Relaxed crystal structures

Y2Si2O7 (P21/c), relaxed in r2SCAN:
{"group": "P2_1/c", "cell": {"a": 4.701, "b": 10.851, "c": 5.594, "beta": 96.09}, "sites": [["Y", "4e", 0.888, 0.3493, 0.0928], ["Si", "4e", 0.3596, 0.3882, 0.6435], ["O", "2b", 0.5, 0.5, 0.5], ["O", "4e", 0.2055, 0.4486, 0.8652], ["O", "4e", 0.1229, 0.3177, 0.4601], ["O", "4e", 0.6179, 0.2981, 0.7512]]}
